Relaxed point defects in Pd2Ag2O7 (Fd-3m)

Each is one defect in a periodic cell, named by the atoms that it adds and removes. Nearby atoms may have rearranged, and its site needn't be the most stable one. Unless it was free, the lattice is the bulk crystal's, which may come from another functional.

One O vacancy (Ag16O55Pd16, net moment 12.1 μB), relaxed in r2SCAN:
87
Lattice="0 9.9798 0 -9.9798 0 0 0 0 9.9798" pbc="T T T"
Pd -9.973 0.007 0.007
Pd -7.478 2.502 0.012
Pd -4.997 4.983 0.012
Pd -2.502 7.478 0.007
O -1.247 8.732 0.849
O -6.237 3.742 0.927
O -3.608 1.113 1.113
O -8.866 6.372 1.113
O -6.602 1.258 1.258
O -0.831 1.256 1.256
O -8.722 3.378 1.258
O -3.753 4.107 1.258
O -5.873 6.227 1.258
O -1.664 6.229 1.256
O -3.751 8.316 1.256
O -8.724 9.149 1.256
O -1.247 3.742 1.653
O -6.237 8.732 1.653
Pd -7.478 0.012 2.502
Pd -9.967 2.502 2.502
Ag -4.992 2.497 2.497
Ag -7.483 4.988 2.497
Pd -2.507 4.983 2.502
Pd -4.997 7.472 2.502
Ag -0.021 7.506 2.469
Ag -2.474 9.958 2.469
O -8.722 1.258 3.378
O -3.753 6.227 3.378
O -6.237 0.927 3.742
O -1.247 1.653 3.742
O -9.053 3.742 3.742
O -3.422 3.742 3.742
O -1.247 5.832 3.742
O -6.237 6.558 3.742
O -8.327 8.732 3.742
O -4.148 8.732 3.742
O -1.247 8.732 3.742
O -3.753 1.258 4.107
O -8.722 6.227 4.107
Pd -4.997 0.012 4.983
Ag -7.483 2.497 4.988
Pd -2.507 2.502 4.983
Pd -9.967 4.983 4.983
Ag -4.992 4.988 4.988
Pd -7.478 7.472 4.983
Ag -2.474 7.506 5.016
Ag -0.021 9.958 5.016
O -1.247 3.742 5.832
O -6.237 8.732 5.832
O -5.873 1.258 6.227
O -1.664 1.256 6.229
O -3.753 3.378 6.227
O -8.722 4.107 6.227
O -6.602 6.227 6.227
O -0.831 6.229 6.229
O -8.724 8.316 6.229
O -3.751 9.149 6.229
O -8.866 1.113 6.372
O -3.608 6.372 6.372
O -6.237 3.742 6.558
O -1.247 8.732 6.636
Pd -2.502 0.007 7.478
Pd -4.997 2.502 7.472
Ag -0.021 2.469 7.506
Pd -7.478 4.983 7.472
Ag -2.474 5.016 7.506
Pd -9.973 7.478 7.478
Ag -4.964 7.506 7.506
Ag -7.511 9.958 7.506
O -3.751 1.256 8.316
O -8.724 6.229 8.316
O -1.247 0.849 8.732
O -6.237 1.653 8.732
O -8.327 3.742 8.732
O -4.148 3.742 8.732
O -1.247 3.742 8.732
O -6.237 5.832 8.732
O -1.247 6.636 8.732
O -9.131 8.732 8.732
O -6.237 8.732 8.732
O -3.344 8.732 8.732
O -8.724 1.256 9.149
O -3.751 6.229 9.149
Ag -2.474 2.469 9.958
Ag -0.021 5.016 9.958
Ag -7.511 7.506 9.958
Ag -4.964 9.958 9.958
